Relaxed surfaces of FeYSb2O6 (P-31c)

Miller indices refer to the conventional cell with roughly a = 5.3 Å, c = 13.9 Å. A slab's termination, or an adsorbate's site, needn't be the most stable one. Unless it was free, the lattice is the bulk crystal's, which may come from another functional.

A (0001) slab with H added as an adsorbate (4 Fe, 1 H, 24 O, 8 Sb and 4 Y atoms, net moment 0.1 μB), relaxed in r2SCAN with the first 22 atoms held:
41
Lattice="5.3383 0 0 0 9.2463 0 0 0 26.4803" pbc="T T F"
Sb 2.669 1.543 6.4
Sb 5.338 6.166 6.4
O 1.682 0.111 7.337
O 4.403 1.404 7.336
O 1.923 3.115 7.336
O 4.351 4.734 7.337
O 1.734 6.027 7.336
O 4.593 7.738 7.336
Fe 0 0.001 8.487
Y 0 3.083 8.487
Fe 2.669 4.624 8.487
Y 2.669 7.706 8.487
O 3.657 0.111 9.637
O 0.935 1.404 9.638
O 3.415 3.115 9.638
O 0.987 4.734 9.637
O 3.605 6.027 9.638
O 0.746 7.738 9.638
Sb 2.67 1.543 10.574
Sb 0.001 6.166 10.574
Sb 5.338 3.08 13.407
Sb 2.669 7.703 13.407
O 4.382 4.516 14.343
O 4.423 7.794 14.278
O 1.764 9.187 14.342
O 4.61 1.551 14.439
O 1.678 3.197 14.444
O 1.917 6.162 14.371
Fe 5.334 9.172 15.345
Fe 2.677 4.645 15.494
Y 0.007 6.168 15.51
Y 2.701 1.552 15.556
O 3.592 3.253 16.736
O 3.448 6.158 16.696
O 0.946 7.93 16.67
O 3.676 9.16 16.707
O 0.935 4.584 16.78
O 0.786 1.624 17.029
H 0.544 0.876 17.595
Sb 2.685 7.717 17.61
Sb 5.206 3.357 17.796

A (0001) slab (4 Fe, 24 O, 8 Sb and 4 Y atoms), relaxed in r2SCAN with the first 22 atoms held:
40
Lattice="5.3383 0 0 0 9.2463 0 0 0 26.4803" pbc="T T F"
Sb 2.669 1.543 6.4
Sb 5.338 6.166 6.4
O 1.682 0.111 7.337
O 4.403 1.404 7.336
O 1.923 3.115 7.336
O 4.351 4.734 7.337
O 1.734 6.027 7.336
O 4.593 7.738 7.336
Fe 0 0.001 8.487
Y 0 3.083 8.487
Fe 2.669 4.624 8.487
Y 2.669 7.706 8.487
O 3.657 0.111 9.637
O 0.935 1.404 9.638
O 3.415 3.115 9.638
O 0.987 4.734 9.637
O 3.605 6.027 9.638
O 0.746 7.738 9.638
Sb 2.67 1.543 10.574
Sb 0.001 6.166 10.574
Sb 5.338 3.08 13.407
Sb 2.669 7.703 13.407
O 4.594 1.506 14.341
O 1.733 3.222 14.343
O 4.35 4.51 14.344
O 1.926 6.132 14.343
O 4.403 7.843 14.343
O 1.681 9.134 14.344
Y 2.67 1.541 15.488
Fe 2.67 4.623 15.5
Y 0 6.162 15.49
Fe 0 9.245 15.494
O 0.749 1.51 16.644
O 3.605 3.217 16.646
O 0.986 4.514 16.646
O 3.418 6.132 16.646
O 0.936 7.84 16.645
O 3.656 9.138 16.644
Sb 0.002 3.079 17.581
Sb 2.67 7.705 17.58

A (0001) slab (4 Fe, 24 O, 8 Sb and 4 Y atoms), relaxed in HSE06+D4 with the first 22 atoms held:
40
Lattice="5.3383 0 0 0 9.2463 0 0 0 26.4803" pbc="T T F"
Sb 2.669 1.543 6.4
Sb 5.338 6.166 6.4
O 1.682 0.111 7.337
O 4.403 1.404 7.336
O 1.923 3.115 7.336
O 4.351 4.734 7.337
O 1.734 6.027 7.336
O 4.593 7.738 7.336
Fe 0 0.001 8.487
Y 0 3.083 8.487
Fe 2.669 4.624 8.487
Y 2.669 7.706 8.487
O 3.657 0.111 9.637
O 0.935 1.404 9.638
O 3.415 3.115 9.638
O 0.987 4.734 9.637
O 3.605 6.027 9.638
O 0.746 7.738 9.638
Sb 2.67 1.543 10.574
Sb 0.001 6.166 10.574
Sb 5.338 3.08 13.407
Sb 2.669 7.703 13.407
O 4.59 1.509 14.325
O 1.734 3.217 14.325
O 4.353 4.513 14.325
O 1.921 6.133 14.325
O 4.403 7.84 14.325
O 1.683 9.136 14.325
Y 2.669 1.54 15.459
Fe 2.669 4.622 15.465
Y 0 6.163 15.459
Fe 0 9.245 15.465
O 0.751 1.511 16.602
O 3.605 3.213 16.603
O 0.982 4.515 16.602
O 3.421 6.135 16.602
O 0.935 7.836 16.603
O 3.651 9.138 16.602
Sb 0 3.08 17.524
Sb 2.669 7.703 17.524

A (0001) slab with H added as an adsorbate (4 Fe, 1 H, 24 O, 8 Sb and 4 Y atoms, net moment 1 μB), relaxed in HSE06+D4 with the first 22 atoms held:
41
Lattice="5.3383 0 0 0 9.2463 0 0 0 26.4803" pbc="T T F"
Sb 2.669 1.543 6.4
Sb 5.338 6.166 6.4
O 1.682 0.111 7.337
O 4.403 1.404 7.336
O 1.923 3.115 7.336
O 4.351 4.734 7.337
O 1.734 6.027 7.336
O 4.593 7.738 7.336
Fe 0 0.001 8.487
Y 0 3.083 8.487
Fe 2.669 4.624 8.487
Y 2.669 7.706 8.487
O 3.657 0.111 9.637
O 0.935 1.404 9.638
O 3.415 3.115 9.638
O 0.987 4.734 9.637
O 3.605 6.027 9.638
O 0.746 7.738 9.638
Sb 2.67 1.543 10.574
Sb 0.001 6.166 10.574
Sb 5.338 3.08 13.407
Sb 2.669 7.703 13.407
O 4.386 4.486 14.323
O 1.875 6.231 14.34
O 4.445 7.755 14.28
O 1.738 9.203 14.33
O 4.631 1.506 14.426
O 1.665 3.177 14.408
Fe 5.325 9.12 15.253
Y 2.717 1.625 15.53
Fe 2.657 4.666 15.538
Y 0.024 6.062 15.518
O 0.937 7.925 16.594
O 3.716 9.163 16.568
O 3.452 6.207 16.682
O 3.635 3.168 16.796
O 0.904 4.55 16.853
O 0.827 1.56 16.978
H 0.619 0.795 17.527
Sb 2.693 7.77 17.517
Sb 5.24 3.256 17.828
